Relaxed crystal structures

Bi23MoAs8Te24 (Cm), relaxed in r2SCAN+rVV10:
{"group": "Cm", "cell": {"a": 17.529, "b": 17.289, "c": 12.306, "beta": 90.3}, "sites": [["Mo", "2a", 0.0617, 0, 0.8698], ["Bi", "2a", 0.0648, 0.5, 0.8871], ["Bi", "4b", 0.0655, 0.2478, 0.8863], ["Bi", "2a", 0.0453, 0, 0.3517], ["Bi", "2a", 0.0445, 0.5, 0.3918], ["Bi", "4b", 0.045, 0.2498, 0.3887], ["Bi", "2a", 0.307, 0, 0.3615], ["Bi", "2a", 0.3065, 0.5, 0.3593], ["Bi", "4b", 0.3067, 0.2507, 0.3583], ["As", "2a", 0.0622, 0, 0.6558], ["As", "2a", 0.0596, 0.5, 0.6234], ["As", "4b", 0.0603, 0.2494, 0.622], ["Te", "2a", 0.0726, 0, 0.1152], ["Te", "2a", 0.0752, 0.5, 0.1272], ["Te", "4b", 0.0738, 0.2492, 0.1271], ["Te", "2a", 0.3149, 0, 0.1214], ["Te", "2a", 0.3136, 0.5, 0.1182], ["Te", "4b", 0.3137, 0.2482, 0.1179], ["Te", "2a", 0.3118, 0, 0.6305], ["Te", "2a", 0.3107, 0.5, 0.6276], ["Te", "4b", 0.3107, 0.2502, 0.6308], ["Bi", "4b", 0.4518, 0.1257, 0.641], ["Bi", "4b", 0.4544, 0.3776, 0.6334], ["Bi", "4b", 0.4431, 0.1239, 0.1403], ["Bi", "4b", 0.4376, 0.3719, 0.1339], ["Bi", "4b", 0.1899, 0.1248, 0.6416], ["Bi", "4b", 0.1889, 0.3748, 0.6398], ["As", "4b", 0.4376, 0.125, 0.3738], ["As", "4b", 0.4379, 0.376, 0.3695], ["Te", "4b", 0.4322, 0.1261, 0.8746], ["Te", "4b", 0.4442, 0.3874, 0.8727], ["Te", "4b", 0.1795, 0.1128, 0.8816], ["Te", "4b", 0.1915, 0.3744, 0.8789], ["Te", "4b", 0.1873, 0.1255, 0.3665], ["Te", "4b", 0.1862, 0.3749, 0.3608]]}

YBi22MoAs8Te24 (Cm), relaxed in r2SCAN+rVV10:
{"group": "Cm", "cell": {"a": 17.552, "b": 17.271, "c": 12.252, "beta": 90.65}, "sites": [["Mo", "2a", 0.0634, 0, 0.8658], ["Bi", "2a", 0.0636, 0.5, 0.8726], ["Bi", "4b", 0.0659, 0.2483, 0.8831], ["Bi", "2a", 0.0609, 0, 0.3486], ["Y", "2a", 0.0508, 0.5, 0.3751], ["Bi", "4b", 0.0663, 0.2507, 0.3874], ["Bi", "2a", 0.3265, 0, 0.3622], ["Bi", "2a", 0.3263, 0.5, 0.3627], ["Bi", "4b", 0.3224, 0.2511, 0.3583], ["As", "2a", 0.0617, 0, 0.652], ["As", "2a", 0.0611, 0.5, 0.6199], ["As", "4b", 0.0626, 0.2494, 0.6237], ["Te", "2a", 0.0586, 0, 0.1119], ["Te", "2a", 0.0633, 0.5, 0.1278], ["Te", "4b", 0.0614, 0.2489, 0.1272], ["Te", "2a", 0.3046, 0, 0.1219], ["Te", "2a", 0.3028, 0.5, 0.1218], ["Te", "4b", 0.3033, 0.2483, 0.1182], ["Te", "2a", 0.3129, 0, 0.6333], ["Te", "2a", 0.3123, 0.5, 0.634], ["Te", "4b", 0.3107, 0.2502, 0.6337], ["Bi", "4b", 0.4548, 0.1249, 0.6294], ["Bi", "4b", 0.4555, 0.3762, 0.624], ["Bi", "4b", 0.4331, 0.1245, 0.1292], ["Bi", "4b", 0.4273, 0.3728, 0.1261], ["Bi", "4b", 0.1915, 0.1241, 0.644], ["Bi", "4b", 0.1918, 0.3752, 0.6429], ["As", "4b", 0.4352, 0.1249, 0.3678], ["As", "4b", 0.4348, 0.3756, 0.3666], ["Te", "4b", 0.4318, 0.127, 0.8682], ["Te", "4b", 0.4457, 0.3879, 0.8686], ["Te", "4b", 0.1802, 0.1132, 0.8846], ["Te", "4b", 0.1906, 0.3753, 0.8847], ["Te", "4b", 0.1828, 0.1247, 0.3722], ["Te", "4b", 0.1799, 0.3786, 0.373]]}

Bi23MoAs8Te24 (P1), relaxed in r2SCAN+rVV10:
{"group": "P1", "cell": {"a": 9.753, "b": 17.28, "c": 13.066, "alpha": 70.73, "beta": 81.83, "gamma": 63.73}, "sites": [["Mo", "1a", 0.1066, 0.8193, 0.8647], ["Bi", "1a", 0.1125, 0.0689, 0.8564], ["Bi", "1a", 0.1125, 0.3201, 0.8566], ["Bi", "1a", 0.1121, 0.5716, 0.855], ["Bi", "1a", 0.1001, 0.9481, 0.3579], ["Bi", "1a", 0.1012, 0.1981, 0.3572], ["Bi", "1a", 0.1016, 0.4481, 0.3559], ["Bi", "1a", 0.102, 0.6993, 0.3505], ["Bi", "1a", 0.6258, 0.8163, 0.3584], ["Bi", "1a", 0.6263, 0.0653, 0.3604], ["Bi", "1a", 0.6268, 0.3164, 0.3593], ["Bi", "1a", 0.6263, 0.5669, 0.3585], ["Bi", "1a", 0.913, 0.8071, 0.6065], ["Bi", "1a", 0.911, 0.0566, 0.6076], ["Bi", "1a", 0.9102, 0.3084, 0.607], ["Bi", "1a", 0.9126, 0.5574, 0.606], ["Bi", "1a", 0.8719, 0.941, 0.1128], ["Bi", "1a", 0.8716, 0.1919, 0.1104], ["Bi", "1a", 0.872, 0.4416, 0.1094], ["Bi", "1a", 0.8722, 0.6902, 0.1119], ["Bi", "1a", 0.383, 0.9284, 0.6401], ["Bi", "1a", 0.3892, 0.1786, 0.64], ["Bi", "1a", 0.3901, 0.4297, 0.6411], ["Bi", "1a", 0.3841, 0.6845, 0.641], ["As", "1a", 0.1197, 0.8685, 0.6535], ["As", "1a", 0.1235, 0.1253, 0.6244], ["As", "1a", 0.125, 0.3748, 0.6242], ["As", "1a", 0.1265, 0.6245, 0.6221], ["As", "1a", 0.8841, 0.8716, 0.3752], ["As", "1a", 0.883, 0.1215, 0.3774], ["As", "1a", 0.8826, 0.3724, 0.3757], ["As", "1a", 0.8837, 0.623, 0.3733], ["Te", "1a", 0.1396, 0.9956, 0.1265], ["Te", "1a", 0.1372, 0.247, 0.1232], ["Te", "1a", 0.1389, 0.496, 0.1229], ["Te", "1a", 0.1407, 0.7476, 0.1139], ["Te", "1a", 0.619, 0.8769, 0.12], ["Te", "1a", 0.6188, 0.126, 0.1211], ["Te", "1a", 0.6178, 0.3773, 0.1209], ["Te", "1a", 0.6178, 0.6282, 0.1195], ["Te", "1a", 0.6293, 0.746, 0.6389], ["Te", "1a", 0.624, 0.9932, 0.6421], ["Te", "1a", 0.6293, 0.2438, 0.6395], ["Te", "1a", 0.6241, 0.4982, 0.6405], ["Te", "1a", 0.8704, 0.7635, 0.8725], ["Te", "1a", 0.8702, 0.9887, 0.8744], ["Te", "1a", 0.8456, 0.2568, 0.8726], ["Te", "1a", 0.8452, 0.5093, 0.8707], ["Te", "1a", 0.3405, 0.8701, 0.8795], ["Te", "1a", 0.3406, 0.6443, 0.8798], ["Te", "1a", 0.3657, 0.125, 0.8798], ["Te", "1a", 0.366, 0.3767, 0.8803], ["Te", "1a", 0.3805, -0.0013, 0.3725], ["Te", "1a", 0.3811, 0.248, 0.3725], ["Te", "1a", 0.3813, 0.4985, 0.3731], ["Te", "1a", 0.3806, 0.7485, 0.3729]]}

Bi23MoAs7Te24Se (Cm), relaxed in r2SCAN+rVV10:
{"group": "Cm", "cell": {"a": 17.384, "b": 17.405, "c": 12.335, "beta": 90.82}, "sites": [["Mo", "2a", 0.06, 0, 0.8683], ["Bi", "2a", 0.0586, 0.5, 0.8567], ["Bi", "4b", 0.0594, 0.2498, 0.8575], ["Bi", "2a", 0.0656, 0, 0.3478], ["Bi", "2a", 0.0661, 0.5, 0.3576], ["Bi", "4b", 0.0664, 0.2503, 0.3589], ["Bi", "2a", 0.3291, 0, 0.3611], ["Bi", "2a", 0.3298, 0.5, 0.3636], ["Bi", "4b", 0.3281, 0.2492, 0.3584], ["Se", "2a", 0.0617, 0, 0.654], ["As", "2a", 0.0615, 0.5, 0.623], ["As", "4b", 0.0616, 0.2521, 0.6229], ["Te", "2a", 0.0671, 0, 0.1119], ["Te", "2a", 0.069, 0.5, 0.1216], ["Te", "4b", 0.0686, 0.2496, 0.1227], ["Te", "2a", 0.3087, 0, 0.124], ["Te", "2a", 0.3089, 0.5, 0.1261], ["Te", "4b", 0.3082, 0.2493, 0.1208], ["Te", "2a", 0.312, 0, 0.6417], ["Te", "2a", 0.3156, 0.5, 0.6419], ["Te", "4b", 0.3142, 0.2512, 0.6403], ["Bi", "4b", 0.4541, 0.1235, 0.6047], ["Bi", "4b", 0.4512, 0.3666, 0.6067], ["Bi", "4b", 0.4366, 0.1244, 0.1096], ["Bi", "4b", 0.4342, 0.3732, 0.1116], ["Bi", "4b", 0.1908, 0.1232, 0.645], ["Bi", "4b", 0.1946, 0.3771, 0.6391], ["As", "4b", 0.4406, 0.1247, 0.3747], ["As", "4b", 0.4413, 0.3741, 0.3755], ["Te", "4b", 0.4255, 0.1263, 0.8712], ["Te", "4b", 0.4399, 0.3888, 0.8726], ["Te", "4b", 0.1758, 0.1142, 0.883], ["Te", "4b", 0.186, 0.3747, 0.8793], ["Te", "4b", 0.188, 0.1245, 0.3769], ["Te", "4b", 0.1893, 0.3755, 0.3734]]}

Bi23MoAs8Te24 (P1), relaxed in r2SCAN+rVV10:
{"group": "P1", "cell": {"a": 9.65, "b": 17.306, "c": 13.12, "alpha": 70.25, "beta": 82.33, "gamma": 63.76}, "sites": [["Mo", "1a", 0.8902, 0.8124, 0.6203], ["Bi", "1a", 0.9092, 0.0563, 0.6055], ["Bi", "1a", 0.9093, 0.3077, 0.6049], ["Bi", "1a", 0.9098, 0.5588, 0.603], ["Bi", "1a", 0.1214, 0.9322, 0.3635], ["Bi", "1a", 0.1264, 0.1847, 0.3571], ["Bi", "1a", 0.1288, 0.4351, 0.3559], ["Bi", "1a", 0.1256, 0.6871, 0.3608], ["Bi", "1a", 0.1194, 0.817, 0.8577], ["Bi", "1a", 0.1178, 0.0658, 0.8601], ["Bi", "1a", 0.1182, 0.3184, 0.857], ["Bi", "1a", 0.1186, 0.5696, 0.8555], ["Bi", "1a", 0.6554, 0.8046, 0.3626], ["Bi", "1a", 0.6522, 0.0507, 0.3648], ["Bi", "1a", 0.6514, 0.3047, 0.3592], ["Bi", "1a", 0.6523, 0.5546, 0.3587], ["Bi", "1a", 0.87, 0.9419, 0.1107], ["Bi", "1a", 0.8725, 0.1907, 0.1099], ["Bi", "1a", 0.8729, 0.4427, 0.1083], ["Bi", "1a", 0.8711, 0.6945, 0.1073], ["Bi", "1a", 0.3815, 0.9281, 0.6384], ["Bi", "1a", 0.3877, 0.1774, 0.6425], ["Bi", "1a", 0.3886, 0.428, 0.6413], ["Bi", "1a", 0.3765, 0.6802, 0.6389], ["As", "1a", 0.102, 0.8713, 0.6258], ["As", "1a", 0.1252, 0.1239, 0.6263], ["As", "1a", 0.1286, 0.3761, 0.6236], ["As", "1a", 0.1013, 0.6501, 0.6246], ["As", "1a", 0.88, 0.8664, 0.4084], ["As", "1a", 0.8819, 0.1237, 0.3759], ["As", "1a", 0.8828, 0.374, 0.3748], ["As", "1a", 0.8828, 0.6249, 0.3722], ["Te", "1a", 0.1382, 0.9978, 0.1271], ["Te", "1a", 0.1399, 0.2495, 0.1228], ["Te", "1a", 0.1393, 0.5003, 0.1212], ["Te", "1a", 0.1388, 0.7485, 0.1243], ["Te", "1a", 0.6154, 0.8775, 0.1232], ["Te", "1a", 0.6165, 0.1262, 0.1263], ["Te", "1a", 0.616, 0.3776, 0.1232], ["Te", "1a", 0.6158, 0.6282, 0.122], ["Te", "1a", 0.6501, 0.7526, 0.6319], ["Te", "1a", 0.6351, 0.986, 0.6402], ["Te", "1a", 0.6286, 0.2461, 0.6422], ["Te", "1a", 0.632, 0.4986, 0.6385], ["Te", "1a", 0.851, 0.7577, 0.8613], ["Te", "1a", 0.8482, 0.0056, 0.874], ["Te", "1a", 0.8519, 0.2563, 0.8707], ["Te", "1a", 0.8519, 0.5075, 0.8692], ["Te", "1a", 0.3754, 0.8734, 0.8781], ["Te", "1a", 0.3743, 0.1238, 0.8807], ["Te", "1a", 0.3752, 0.375, 0.8794], ["Te", "1a", 0.3766, 0.625, 0.8789], ["Te", "1a", 0.3774, 0.9996, 0.3734], ["Te", "1a", 0.38, 0.2484, 0.3773], ["Te", "1a", 0.3778, 0.5008, 0.3756], ["Te", "1a", 0.3805, 0.7499, 0.3753]]}

Bi23MoSbAs7Te24 (Cm), relaxed in r2SCAN+rVV10:
{"group": "Cm", "cell": {"a": 17.694, "b": 17.318, "c": 12.305, "beta": 91.18}, "sites": [["Mo", "2a", 0.0616, 0, 0.8786], ["Bi", "2a", 0.0647, 0.5, 0.8901], ["Bi", "4b", 0.065, 0.2482, 0.8901], ["Bi", "2a", 0.0438, 0, 0.3807], ["Bi", "2a", 0.0443, 0.5, 0.3936], ["Bi", "4b", 0.0447, 0.2498, 0.3933], ["Bi", "2a", 0.3055, 0, 0.3607], ["Bi", "2a", 0.3052, 0.5, 0.3579], ["Bi", "4b", 0.3049, 0.2501, 0.3553], ["Sb", "2a", 0.0619, 0, 0.6327], ["As", "2a", 0.059, 0.5, 0.6253], ["As", "4b", 0.0595, 0.2506, 0.6256], ["Te", "2a", 0.069, 0, 0.1062], ["Te", "2a", 0.074, 0.5, 0.1298], ["Te", "4b", 0.073, 0.249, 0.1303], ["Te", "2a", 0.3162, 0, 0.121], ["Te", "2a", 0.315, 0.5, 0.1181], ["Te", "4b", 0.3152, 0.2486, 0.1174], ["Te", "2a", 0.3123, 0, 0.6289], ["Te", "2a", 0.312, 0.5, 0.6269], ["Te", "4b", 0.3125, 0.25, 0.6297], ["Bi", "4b", 0.432, 0.1241, 0.6419], ["Bi", "4b", 0.4287, 0.3727, 0.6365], ["Bi", "4b", 0.4421, 0.1246, 0.143], ["Bi", "4b", 0.4405, 0.3749, 0.1387], ["Bi", "4b", 0.1725, 0.1303, 0.6398], ["Bi", "4b", 0.1678, 0.3753, 0.6381], ["As", "4b", 0.4396, 0.125, 0.3774], ["As", "4b", 0.4395, 0.3753, 0.3754], ["Te", "4b", 0.4342, 0.1259, 0.8778], ["Te", "4b", 0.4462, 0.3867, 0.8749], ["Te", "4b", 0.1779, 0.1124, 0.8789], ["Te", "4b", 0.1902, 0.3744, 0.8751], ["Te", "4b", 0.1877, 0.1247, 0.3604], ["Te", "4b", 0.1878, 0.3749, 0.3568]]}

Bi23MoAs8Te23Se (P1), relaxed in r2SCAN+rVV10:
{"group": "P1", "cell": {"a": 12.312, "b": 12.29, "c": 12.3, "alpha": 90.19, "beta": 90.14, "gamma": 89.11}, "sites": [["Mo", "1a", 0.0586, 0.066, 0.8671], ["Se", "1a", 0.0552, 0.2803, 0.8718], ["Bi", "1a", 0.5655, 0.5649, 0.8875], ["Bi", "1a", 0.82, 0.311, 0.8853], ["Bi", "1a", 0.3117, 0.8192, 0.8863], ["Bi", "1a", 0.0447, 0.0468, 0.3503], ["Bi", "1a", 0.5441, 0.5452, 0.3922], ["Bi", "1a", 0.7949, 0.2953, 0.3875], ["Bi", "1a", 0.294, 0.7959, 0.3885], ["Bi", "1a", 0.3066, 0.3076, 0.3622], ["Bi", "1a", 0.806, 0.8069, 0.3584], ["Bi", "1a", 0.0557, 0.558, 0.3587], ["Bi", "1a", 0.5567, 0.0565, 0.3575], ["Bi", "1a", 0.3271, 0.5754, 0.6416], ["Bi", "1a", 0.578, 0.3244, 0.6411], ["Bi", "1a", 0.077, 0.827, 0.6335], ["Bi", "1a", 0.8315, 0.0744, 0.6318], ["Bi", "1a", 0.3199, 0.5672, 0.1406], ["Bi", "1a", 0.5672, 0.3193, 0.1404], ["Bi", "1a", 0.0658, 0.8091, 0.1333], ["Bi", "1a", 0.8097, 0.0653, 0.1329], ["Bi", "1a", 0.0651, 0.3091, 0.6485], ["Bi", "1a", 0.3148, 0.0629, 0.6414], ["Bi", "1a", 0.8157, 0.5614, 0.6405], ["Bi", "1a", 0.5644, 0.8123, 0.6404], ["As", "1a", 0.0601, 0.0609, 0.6535], ["As", "1a", 0.5588, 0.5594, 0.624], ["As", "1a", 0.8099, 0.3098, 0.6217], ["As", "1a", 0.3089, 0.8107, 0.6224], ["As", "1a", 0.3128, 0.5632, 0.3742], ["As", "1a", 0.5627, 0.3128, 0.3741], ["As", "1a", 0.0618, 0.8143, 0.3691], ["As", "1a", 0.8139, 0.0622, 0.3687], ["Te", "1a", 0.0728, 0.0721, 0.1139], ["Te", "1a", 0.5757, 0.5754, 0.1274], ["Te", "1a", 0.8259, 0.3225, 0.1264], ["Te", "1a", 0.3229, 0.8249, 0.127], ["Te", "1a", 0.3152, 0.3147, 0.1222], ["Te", "1a", 0.814, 0.8128, 0.1173], ["Te", "1a", 0.0664, 0.5602, 0.1187], ["Te", "1a", 0.5621, 0.0653, 0.1171], ["Te", "1a", 0.3104, 0.3112, 0.6339], ["Te", "1a", 0.8104, 0.811, 0.6271], ["Te", "1a", 0.0601, 0.5598, 0.6339], ["Te", "1a", 0.5592, 0.0603, 0.6307], ["Te", "1a", 0.3063, 0.5586, 0.8757], ["Te", "1a", 0.5623, 0.3051, 0.8754], ["Te", "1a", 0.0562, 0.8349, 0.8728], ["Te", "1a", 0.8287, 0.0557, 0.872], ["Te", "1a", 0.2894, 0.0692, 0.881], ["Te", "1a", 0.8179, 0.5654, 0.8793], ["Te", "1a", 0.5651, 0.8176, 0.8791], ["Te", "1a", 0.0619, 0.3126, 0.3731], ["Te", "1a", 0.3129, 0.0622, 0.3656], ["Te", "1a", 0.8117, 0.5613, 0.3607], ["Te", "1a", 0.5612, 0.8116, 0.3605]]}
